Relaxed structures from a DFT study of a vacancy of O in Al2O3 (C2/m)

They can include metastable forms and reference structures, such as a clean host or a free molecule. Learned potentials proposed many of the starting structures, and made any amorphous part.

The perfect supercell (152 Al and 228 O atoms), relaxed in r2SCAN:
380
Lattice="-2.7301 11.64 10.9047 -11.8089 -11.64 0 1.8093 -4.365 16.3571" pbc="T T T"
Al -2.116 -1.455 0.997
O -12.083 -10.185 1.324
O -6.179 -5.82 1.324
Al -5.241 -4.365 1.612
O -8.336 -7.275 2.133
O -2.431 -2.91 2.133
O -2.431 0 2.133
O -10.744 -11.64 3.32
O -10.744 -8.73 3.32
O -4.839 -4.365 3.32
O -4.839 -1.455 3.32
Al -7.934 -7.275 3.84
Al -7.934 -4.365 3.84
Al -2.029 -2.91 3.84
Al -2.029 0 3.84
Al -2.029 2.91 3.84
O -6.996 -5.82 4.129
O -6.996 -2.91 4.129
O -1.091 -1.455 4.129
O -1.091 1.455 4.129
Al -11.059 -10.185 4.456
Al -11.059 -7.275 4.456
Al -5.154 -5.82 4.456
Al -5.154 -2.91 4.456
Al -5.154 0 4.456
O -9.227 -10.185 5.087
O -9.227 -7.275 5.087
O -9.227 -4.365 5.087
O -3.322 -2.91 5.087
O -3.322 0 5.087
O -3.322 2.91 5.087
O -11.217 -11.64 5.818
O -11.217 -8.73 5.818
O -5.313 -7.275 5.818
O -11.217 -5.82 5.818
O -5.313 -4.365 5.818
O -5.313 -1.455 5.818
O -5.313 1.455 5.818
Al -9.385 -11.64 6.449
Al -9.385 -8.73 6.449
Al -9.385 -5.82 6.449
Al -3.481 -4.365 6.449
Al -9.385 -2.91 6.449
Al -3.481 -1.455 6.449
Al -3.481 1.455 6.449
Al -3.481 4.365 6.449
O -7.544 -8.73 6.776
O -7.544 -5.82 6.776
O -13.448 -4.365 6.776
O -7.544 -2.91 6.776
O -1.639 -1.455 6.776
O -7.544 0 6.777
O -1.639 1.455 6.776
O -1.639 4.365 6.776
Al -6.606 -7.275 7.065
Al -12.51 -5.82 7.065
Al -6.606 -4.365 7.065
Al -0.701 -2.91 7.065
Al -6.606 -1.455 7.065
Al -0.701 0 7.065
Al -6.606 1.455 7.065
Al -0.701 2.91 7.065
O -9.701 -10.185 7.585
O -9.701 -7.275 7.585
O -3.796 -5.82 7.585
O -9.701 -4.365 7.585
O -3.796 -2.91 7.585
O -9.701 -1.455 7.585
O -3.796 0 7.585
O -3.796 2.91 7.585
O -3.796 5.82 7.585
O -12.109 -8.73 8.772
O -6.204 -7.275 8.772
O -12.109 -5.82 8.772
O -6.204 -4.365 8.772
O -12.109 -2.91 8.772
O -0.3 -2.91 8.772
O -6.204 -1.455 8.772
O -0.3 0 8.772
O -6.204 1.455 8.772
O -6.204 4.365 8.772
Al -9.299 -10.185 9.293
Al -9.299 -7.275 9.293
Al -3.394 -5.82 9.293
Al -9.299 -4.365 9.293
Al -3.394 -2.91 9.293
Al -9.299 -1.455 9.293
Al -3.394 0 9.293
Al -9.299 1.455 9.293
Al -3.394 2.91 9.293
Al -3.394 5.82 9.293
Al -3.394 8.73 9.293
O -8.361 -11.64 9.581
O -8.361 -8.73 9.581
O -8.361 -5.82 9.581
O -2.456 -4.365 9.581
O -8.361 -2.91 9.581
O -2.456 -1.455 9.581
O -8.361 0 9.581
O -2.456 1.455 9.581
O -8.361 2.91 9.581
O -2.456 4.365 9.581
O -2.456 7.275 9.581
Al -6.519 -8.73 9.908
Al -12.424 -7.275 9.908
Al -6.519 -5.82 9.908
Al -12.424 -4.365 9.908
Al -6.519 -2.91 9.908
Al -12.424 -1.455 9.908
Al -0.615 -1.455 9.908
Al -6.519 0 9.908
Al -0.615 1.455 9.908
Al -6.519 2.91 9.908
Al -6.519 5.82 9.908
O -10.592 -13.095 10.54
O -10.592 -10.185 10.54
O -10.592 -7.275 10.54
O -4.687 -5.82 10.54
O -10.592 -4.365 10.54
O -4.687 -2.91 10.54
O -10.592 -1.455 10.54
O -4.687 0 10.54
O -10.592 1.455 10.54
O -4.687 2.91 10.54
O -4.687 5.82 10.54
O -4.687 8.73 10.54
O -6.678 -10.185 11.27
O -6.678 -7.275 11.27
O -12.582 -5.82 11.27
O -6.678 -4.365 11.27
O -12.582 -2.91 11.27
O -0.773 -2.91 11.27
O -6.678 -1.455 11.27
O -12.582 0 11.27
O -0.773 0 11.27
O -6.678 1.455 11.27
O -0.773 2.91 11.27
O -6.678 4.365 11.27
O -6.678 7.275 11.27
Al -10.75 -11.64 11.902
Al -10.75 -8.73 11.902
Al -4.846 -7.275 11.902
Al -10.75 -5.82 11.902
Al -4.846 -4.365 11.902
Al -10.75 -2.91 11.902
Al 1.058 -2.91 11.902
Al -4.846 -1.455 11.902
Al -10.75 0 11.902
Al -4.846 1.455 11.902
Al -10.751 2.91 11.902
Al -4.846 4.365 11.902
Al -4.846 7.275 11.902
O -8.909 -11.64 12.229
O -8.909 -8.73 12.229
O -3.004 -7.275 12.229
O -8.909 -5.82 12.229
O -3.004 -4.365 12.229
O -8.909 -2.91 12.229
O -3.004 -1.455 12.229
O -8.909 0 12.229
O -3.004 1.455 12.229
O -8.909 2.91 12.229
O -3.004 4.365 12.229
O -3.004 7.275 12.229
O -3.004 10.185 12.229
Al -7.971 -10.185 12.517
Al -7.971 -7.275 12.517
Al -2.066 -5.82 12.517
Al -7.971 -4.365 12.517
Al -2.066 -2.91 12.517
Al -7.971 -1.455 12.517
Al -13.875 0 12.517
Al -2.066 0 12.517
Al -7.971 1.455 12.517
Al -2.066 2.91 12.517
Al -7.971 4.365 12.517
Al -2.066 5.82 12.517
Al -2.066 8.73 12.517
O -11.066 -10.185 13.037
O -5.161 -8.73 13.037
O -11.066 -7.275 13.037
O -5.161 -5.82 13.037
O -11.066 -4.365 13.037
O -5.161 -2.91 13.037
O -11.066 -1.455 13.037
O 0.743 -1.455 13.037
O -5.161 0 13.037
O -11.066 1.455 13.037
O -5.161 2.91 13.037
O -5.161 5.82 13.037
O -7.569 -10.185 14.225
O -7.569 -7.275 14.225
O -1.665 -5.82 14.225
O -7.569 -4.365 14.225
O -13.474 -2.91 14.225
O -1.665 -2.91 14.225
O -7.569 -1.455 14.225
O -1.665 0 14.225
O -7.569 1.455 14.225
O -1.665 2.91 14.225
O -7.569 4.365 14.225
O -1.665 5.82 14.225
Al -10.664 -13.095 14.745
Al -10.664 -10.185 14.745
Al -4.759 -8.73 14.745
Al -10.664 -7.275 14.745
Al -4.759 -5.82 14.745
Al -10.664 -4.365 14.745
Al 1.145 -4.365 14.745
Al -4.759 -2.91 14.745
Al -10.664 -1.455 14.745
Al -4.759 0 14.745
Al -10.664 1.455 14.745
Al -4.759 2.91 14.745
Al -4.759 5.82 14.745
O -9.726 -14.55 15.033
O -9.726 -11.64 15.033
O -9.726 -8.73 15.033
O -3.821 -7.275 15.033
O -9.726 -5.82 15.033
O -3.821 -4.365 15.033
O -9.726 -2.91 15.033
O -3.821 -1.455 15.033
O -9.726 0 15.033
O -3.821 1.455 15.033
O -9.726 2.91 15.033
O -3.821 4.365 15.033
O -3.821 7.275 15.033
Al -7.884 -11.64 15.36
Al -7.884 -8.73 15.36
Al -1.98 -7.275 15.36
Al -7.884 -5.82 15.36
Al -1.98 -4.365 15.36
Al -7.884 -2.91 15.36
Al -13.789 -1.455 15.36
Al -1.98 -1.455 15.36
Al -7.884 0 15.36
Al -1.98 1.455 15.361
Al -7.884 2.91 15.36
Al -1.98 4.365 15.36
Al -1.98 7.275 15.36
O -6.052 -11.64 15.992
O -6.052 -8.73 15.992
O -11.957 -7.275 15.992
O -6.052 -5.82 15.992
O -11.957 -4.365 15.992
O -0.148 -4.365 15.992
O -6.052 -2.91 15.992
O -11.957 -1.455 15.992
O -0.148 -1.455 15.992
O -6.052 0 15.992
O -0.148 1.455 15.992
O -6.052 2.91 15.992
O -6.052 5.82 15.992
O -8.043 -13.095 16.723
O -8.043 -10.185 16.723
O -8.043 -7.275 16.723
O -2.138 -5.82 16.723
O -8.043 -4.365 16.723
O -2.138 -2.91 16.723
O -8.043 -1.455 16.723
O -2.138 0 16.723
O -8.043 1.455 16.723
O -2.138 2.91 16.723
O -2.138 5.82 16.723
O -2.138 8.73 16.723
Al -6.211 -10.185 17.354
Al -6.211 -7.275 17.354
Al -12.115 -5.82 17.354
Al -6.211 -4.365 17.354
Al -12.115 -2.91 17.354
Al -0.307 -2.91 17.354
Al -6.211 -1.455 17.354
Al -0.307 0 17.354
Al -6.211 1.455 17.354
Al -0.307 2.91 17.354
Al -6.211 4.365 17.354
O -10.274 -11.64 17.681
O -10.274 -8.73 17.681
O -4.369 -7.275 17.681
O -10.274 -5.82 17.681
O -4.369 -4.365 17.681
O -10.274 -2.91 17.681
O -4.369 -1.455 17.681
O -10.274 0 17.681
O -4.369 1.455 17.681
O -4.369 4.365 17.681
O -4.369 7.275 17.681
Al -9.336 -13.095 17.969
Al -9.336 -10.185 17.969
Al -9.336 -7.275 17.969
Al -3.431 -5.82 17.969
Al -9.336 -4.365 17.969
Al -3.431 -2.91 17.969
Al -9.336 -1.455 17.969
Al -3.431 0 17.969
Al -9.336 1.455 17.969
Al -3.431 2.91 17.969
Al -3.431 5.82 17.969
O -6.526 -8.73 18.49
O -6.526 -5.82 18.49
O -12.431 -4.365 18.49
O -6.526 -2.91 18.49
O -12.431 -1.455 18.49
O -0.622 -1.455 18.49
O -6.526 0 18.49
O -0.622 1.455 18.49
O -6.526 2.91 18.49
O -0.622 4.365 18.49
O -8.934 -10.185 19.677
O -8.934 -7.275 19.677
O -8.934 -4.365 19.677
O -3.03 -2.91 19.677
O -8.934 -1.455 19.677
O -3.03 0 19.677
O -8.934 1.455 19.677
O -3.03 2.91 19.677
O -3.03 5.82 19.677
Al -12.029 -7.275 20.198
Al -6.125 -5.82 20.198
Al -12.029 -4.365 20.198
Al -6.124 -2.91 20.198
Al -12.029 -1.455 20.198
Al -6.124 0 20.198
Al -0.22 1.455 20.198
Al -6.124 2.91 20.197
O -11.091 -8.73 20.486
O -11.091 -5.82 20.486
O -5.186 -4.365 20.486
O -11.091 -2.91 20.486
O -5.186 -1.455 20.486
O 0.718 0 20.486
O -5.186 1.455 20.486
O -5.186 4.365 20.486
Al -9.249 -8.73 20.813
Al -9.249 -5.82 20.813
Al -9.249 -2.91 20.813
Al -3.345 -1.455 20.813
Al -9.249 0 20.813
Al -3.345 1.455 20.813
Al -3.345 4.365 20.813
Al -3.345 7.275 20.813
O -7.418 -5.82 21.444
O -7.418 -2.91 21.444
O -7.417 0 21.444
O -1.513 1.455 21.444
O -7.417 2.91 21.444
O -1.513 4.365 21.444
O -1.513 7.275 21.444
O -9.408 -7.275 22.175
O -9.408 -4.365 22.175
O -9.408 -1.455 22.175
O -3.503 0 22.175
O -3.503 2.91 22.175
O -3.503 5.82 22.175
Al -7.576 -4.365 22.807
Al -7.576 -1.455 22.807
Al -7.576 1.455 22.807
Al -1.672 2.91 22.807
Al -1.672 5.82 22.806
O -11.639 -5.82 23.133
O -11.639 -2.91 23.133
O -5.734 -1.455 23.134
O -5.734 1.455 23.134
Al -10.701 -7.275 23.422
Al -10.701 -4.365 23.422
Al -10.701 -1.455 23.422
Al -4.796 0 23.422
Al -4.796 2.91 23.422
O -7.891 -2.91 23.942
O -7.891 0 23.942
O -1.987 4.365 23.942
O -1.987 7.275 23.942
O -10.299 -4.365 25.129
O -10.299 -1.455 25.129
O -4.395 2.91 25.129
Al -7.49 0 25.65
O -6.552 1.455 25.938
O -0.647 5.82 25.938
Al -10.615 -2.91 26.265

A periodic cell (152 Al and 227 O atoms, charge +2), relaxed in r2SCAN:
379
Lattice="-2.7301 11.64 10.9047 -11.8089 -11.64 0 1.8093 -4.365 16.3571" pbc="T T T"
Al -2.164 -1.49 1.057
O -6.186 -5.829 1.324
O -12.109 -10.217 1.365
Al -5.246 -4.373 1.614
O -8.356 -7.287 2.134
O -2.449 -2.925 2.16
O -2.474 -0.003 2.153
O -4.842 -4.37 3.322
O -4.839 -1.458 3.321
O -10.761 -8.742 3.37
Al -7.94 -7.275 3.841
Al -7.934 -4.364 3.841
Al -2.022 -0.003 3.84
Al -2.026 -2.925 3.854
Al -2.024 2.917 3.856
O -7.003 -5.823 4.131
O -6.995 -2.91 4.129
O -1.045 -1.449 4.101
O -1.043 1.443 4.103
O -1.082 4.366 4.15
Al -11.054 -7.212 4.463
Al -5.158 -5.826 4.454
Al -5.156 -2.914 4.455
Al -5.153 -0.002 4.457
Al -11.126 -9.993 4.657
O -9.291 -10.234 5.017
O -9.234 -7.282 5.101
O -9.226 -4.36 5.093
O -3.313 -2.904 5.089
O -3.303 -0.001 5.085
O -3.31 2.9 5.094
O -11.251 -11.641 5.701
O -5.318 -7.281 5.816
O -11.215 -5.807 5.825
O -5.311 -4.361 5.82
O -5.304 -1.451 5.82
O -5.303 1.454 5.822
O -11.228 -8.678 5.898
Al -9.361 -11.637 6.412
Al -3.484 -1.457 6.449
Al -9.37 -8.676 6.502
Al -9.381 -5.791 6.465
Al -3.493 -4.379 6.456
Al -9.381 -2.896 6.451
Al -3.482 1.46 6.452
Al -3.489 4.378 6.462
O -1.62 -1.462 6.75
O -7.548 -8.731 6.771
O -7.544 -5.814 6.78
O -13.455 -4.355 6.776
O -7.541 -2.904 6.779
O -7.54 0.005 6.777
O -1.617 1.466 6.755
O -1.649 4.389 6.789
Al -6.603 -7.269 7.067
Al -12.511 -5.801 7.073
Al -6.603 -4.359 7.069
Al -0.749 -2.939 7.111
Al -6.601 -1.45 7.067
Al -0.71 0.001 7.062
Al -6.602 1.46 7.067
Al -0.743 2.94 7.123
O -9.711 -10.189 7.55
O -9.697 -7.245 7.608
O -3.807 -5.831 7.588
O -9.706 -4.346 7.594
O -3.778 -2.91 7.585
O -9.698 -1.444 7.586
O -3.77 0.003 7.581
O -3.775 2.912 7.591
O -3.8 5.834 7.598
O -12.107 -8.72 8.8
O -6.212 -7.274 8.775
O -12.117 -5.806 8.781
O -6.195 -4.362 8.775
O -12.151 -2.894 8.76
O -0.306 -2.91 8.786
O -6.19 -1.452 8.773
O -0.294 0.003 8.761
O -6.189 1.46 8.774
O -6.191 4.371 8.778
Al -9.313 -10.183 9.279
Al -9.297 -7.26 9.318
Al -3.401 -5.826 9.295
Al -9.297 -4.353 9.301
Al -3.399 -2.91 9.3
Al -9.269 -1.446 9.286
Al -3.395 0.006 9.296
Al -9.269 1.462 9.284
Al -3.393 2.917 9.306
Al -3.395 5.833 9.303
Al -3.392 8.755 9.323
O -8.371 -11.637 9.555
O -8.373 -8.731 9.568
O -8.361 -5.806 9.592
O -2.463 -4.368 9.582
O -8.351 -2.905 9.585
O -2.459 -1.451 9.577
O -8.341 0.008 9.581
O -2.45 1.459 9.581
O -8.348 2.921 9.584
O -2.457 4.376 9.589
O -2.464 7.298 9.598
Al -6.525 -8.728 9.91
Al -12.428 -7.26 9.929
Al -6.518 -5.815 9.913
Al -12.433 -4.356 9.917
Al -6.511 -2.908 9.912
Al -0.629 -1.45 9.912
Al -12.351 -1.444 9.854
Al -6.504 0.003 9.911
Al -0.615 1.459 9.925
Al -6.509 2.914 9.912
Al -6.515 5.821 9.915
O -10.593 -13.093 10.526
O -10.597 -10.186 10.536
O -4.688 -5.82 10.547
O -10.603 -4.343 10.538
O -4.683 -2.909 10.549
O -10.577 -1.449 10.525
O -4.68 0.001 10.547
O -10.577 1.455 10.523
O -10.597 -7.262 10.551
O -4.683 2.913 10.55
O -4.681 5.831 10.555
O -4.687 8.744 10.565
O -12.582 0.001 11.153
O -6.685 -10.185 11.265
O -6.685 -7.274 11.269
O -12.588 -5.806 11.275
O -6.679 -4.36 11.273
O -12.595 -2.874 11.259
O -0.779 -2.897 11.259
O -6.676 -1.451 11.272
O -0.769 -0.007 11.274
O -6.675 1.455 11.275
O -0.773 2.912 11.283
O -6.674 4.367 11.278
O -6.674 7.281 11.278
Al -14.324 -0.004 11.404
Al 1.06 -2.891 11.832
Al -10.748 -11.638 11.909
Al -10.753 -8.727 11.911
Al -4.849 -7.275 11.904
Al -10.757 -5.816 11.912
Al -4.845 -4.366 11.906
Al -10.758 -2.906 11.896
Al -4.843 -1.458 11.909
Al -10.772 0.001 11.897
Al -4.844 1.453 11.913
Al -10.757 2.908 11.894
Al -4.844 4.361 11.914
Al -4.836 7.266 11.914
O -8.913 -11.636 12.215
O -8.914 -8.725 12.225
O -3.002 -7.268 12.248
O -8.918 -5.811 12.233
O -2.996 -4.366 12.247
O -8.923 -2.902 12.234
O -2.995 -1.464 12.246
O -8.928 0 12.23
O -2.999 1.454 12.234
O -8.923 2.902 12.232
O -3.001 4.372 12.237
O -2.988 7.314 12.259
O -3.033 10.21 12.269
Al -7.975 -10.18 12.512
Al -7.977 -7.268 12.517
Al -2.055 -5.82 12.526
Al -7.974 -4.357 12.515
Al -2.053 -2.915 12.528
Al -7.974 -1.45 12.511
Al -2.066 -0.001 12.524
Al -7.975 1.45 12.512
Al -2.067 2.913 12.527
Al -7.976 4.357 12.516
Al -2.072 5.835 12.52
Al -2.046 8.785 12.548
O -11.063 -10.192 13.041
O -5.163 -8.728 13.041
O -11.071 -7.272 13.044
O -5.169 -5.82 13.038
O -11.089 -4.352 13.039
O -5.164 -2.912 13.039
O -11.113 -1.44 13.03
O -5.154 -0.005 13.045
O -11.112 1.441 13.03
O -5.156 2.906 13.047
O -5.15 5.82 13.049
O 0.772 -1.485 13.052
O -7.582 -10.194 14.222
O -7.575 -7.275 14.223
O -1.614 -5.794 14.244
O -7.577 -4.362 14.224
O -1.611 -2.943 14.246
O -7.579 -1.455 14.221
O -1.647 -0.014 14.23
O -7.579 1.451 14.221
O -1.656 2.894 14.233
O -7.577 4.359 14.224
O -1.657 5.8 14.226
O -13.493 -2.903 14.272
Al 0.972 -4.364 14.564
Al -10.662 -10.196 14.749
Al -4.755 -8.726 14.747
Al -10.663 -7.282 14.749
Al -4.777 -5.825 14.743
Al -10.669 -4.368 14.743
Al -4.774 -2.91 14.745
Al -10.664 -1.458 14.724
Al -10.664 1.455 14.725
Al -10.66 -13.118 14.77
Al -4.75 -0.011 14.751
Al -4.755 2.898 14.754
Al -4.76 5.807 14.757
O -9.734 -11.661 15.046
O -9.728 -8.739 15.035
O -3.812 -7.265 15.031
O -9.734 -5.82 15.034
O -3.834 -4.368 15.03
O -9.74 -2.907 15.034
O -3.807 -1.472 15.032
O -9.738 -0.002 15.029
O -3.812 1.443 15.04
O -9.74 2.904 15.036
O -3.816 4.355 15.041
O -9.782 -14.667 15.112
O -3.814 7.266 15.051
Al -7.893 -11.64 15.362
Al -7.885 -8.732 15.356
Al -1.975 -7.282 15.365
Al -7.89 -5.821 15.357
Al -2.035 -4.369 15.385
Al -7.888 -2.909 15.357
Al -1.971 -1.456 15.366
Al -7.883 -0.002 15.356
Al -1.974 1.441 15.369
Al -7.885 2.905 15.358
Al -1.977 4.337 15.365
Al -1.977 7.207 15.363
Al -13.858 -1.649 15.557
O -12.022 -1.413 15.92
O -6.062 -11.656 15.985
O -6.054 -8.735 15.989
O -11.955 -7.284 15.999
O -6.06 -5.822 15.992
O -11.965 -4.36 15.997
O -6.058 -2.91 15.992
O -0.144 -1.474 16.016
O -6.051 -0.008 15.99
O -0.138 1.437 16.005
O -6.054 2.902 15.993
O -6.057 5.814 15.995
O -0.027 -4.367 16.065
O -8.054 -13.13 16.71
O -8.045 -10.198 16.72
O -8.045 -7.28 16.719
O -2.138 -5.801 16.728
O -8.048 -4.364 16.718
O -2.135 -2.936 16.729
O -8.046 -1.457 16.716
O -2.129 -0.017 16.73
O -8.045 1.449 16.717
O -2.132 2.894 16.731
O -2.136 5.804 16.725
O -2.151 8.676 16.796
Al -6.217 -10.187 17.355
Al -6.217 -7.279 17.354
Al -12.11 -5.85 17.358
Al -6.22 -4.367 17.354
Al -12.1 -2.959 17.39
Al -0.352 -2.883 17.414
Al -6.212 -1.457 17.354
Al -0.291 -0.001 17.366
Al -6.21 1.448 17.354
Al -0.3 2.895 17.362
Al -6.217 4.353 17.357
O -10.254 -11.685 17.711
O -10.269 -8.747 17.686
O -4.372 -7.281 17.676
O -10.273 -5.829 17.679
O -4.376 -4.369 17.676
O -10.279 -2.907 17.669
O -4.367 -1.459 17.678
O -10.276 0.002 17.656
O -4.369 1.444 17.684
O -4.374 4.348 17.681
O -4.383 7.25 17.685
Al -9.312 -13.156 18.001
Al -9.334 -10.207 17.968
Al -9.333 -7.287 17.966
Al -3.449 -5.824 17.977
Al -9.336 -4.371 17.96
Al -3.446 -2.916 17.979
Al -9.33 -1.453 17.961
Al -3.428 -0.007 17.976
Al -9.329 1.455 17.966
Al -3.432 2.897 17.973
Al -3.437 5.798 17.968
O -12.44 -1.45 18.448
O -6.53 -8.734 18.49
O -6.527 -5.822 18.489
O -12.421 -4.391 18.494
O -6.527 -2.911 18.489
O -0.636 -1.449 18.518
O -6.53 -0.005 18.49
O -0.609 1.442 18.501
O -6.534 2.9 18.49
O -0.62 4.35 18.494
O -8.924 -10.173 19.678
O -8.93 -7.271 19.674
O -8.939 -4.359 19.665
O -3.027 -2.912 19.68
O -8.941 -1.448 19.667
O -3.024 -0.004 19.684
O -8.942 1.457 19.673
O -3.028 2.903 19.681
O -3.036 5.811 19.672
Al -12.024 -7.281 20.198
Al -6.121 -5.819 20.196
Al -12.014 -4.374 20.193
Al -6.121 -2.91 20.197
Al -12.036 -1.45 20.171
Al -6.124 -0.003 20.199
Al -0.222 1.456 20.211
Al -6.132 2.902 20.198
O -11.086 -8.733 20.493
O -11.085 -5.827 20.492
O -5.182 -4.365 20.485
O -11.097 -2.903 20.465
O -5.183 -1.456 20.487
O -5.186 1.452 20.491
O -5.195 4.357 20.487
Al -9.244 -8.71 20.813
Al -9.239 -5.814 20.802
Al -9.245 -2.903 20.799
Al -3.345 -1.456 20.816
Al -9.253 0.005 20.808
Al -3.346 1.451 20.817
Al -3.36 4.355 20.807
Al -3.357 7.264 20.808
O -7.415 -5.814 21.442
O -7.417 -2.905 21.44
O -7.421 0 21.443
O -7.422 2.91 21.448
O -1.512 4.364 21.444
O -1.516 7.272 21.406
O -1.515 1.455 21.454
O -9.407 -7.265 22.173
O -9.404 -4.358 22.152
O -9.414 -1.455 22.164
O -3.498 -0.003 22.183
O -3.5 2.918 22.187
O -3.511 5.807 22.16
Al -1.671 5.801 22.741
Al -7.57 -4.356 22.801
Al -7.574 -1.449 22.802
Al -7.579 1.457 22.808
Al -1.678 2.916 22.821
O -11.654 -5.807 23.131
O -11.653 -2.914 23.121
O -5.733 -1.452 23.136
O -5.736 1.456 23.14
Al -10.711 -7.265 23.401
Al -10.697 -4.36 23.376
Al -10.713 -1.452 23.395
Al -4.796 0.003 23.429
Al -4.8 2.91 23.428
O -2.046 7.277 23.814
O -7.889 -2.903 23.941
O -7.898 0 23.944
O -1.963 4.402 23.965
O -10.275 -4.361 25.071
O -10.345 -1.465 25.113
O -4.383 2.917 25.135
Al -7.486 0.005 25.65
O -6.547 1.459 25.942
O -0.702 5.941 26.021
Al -10.543 -2.913 26.211
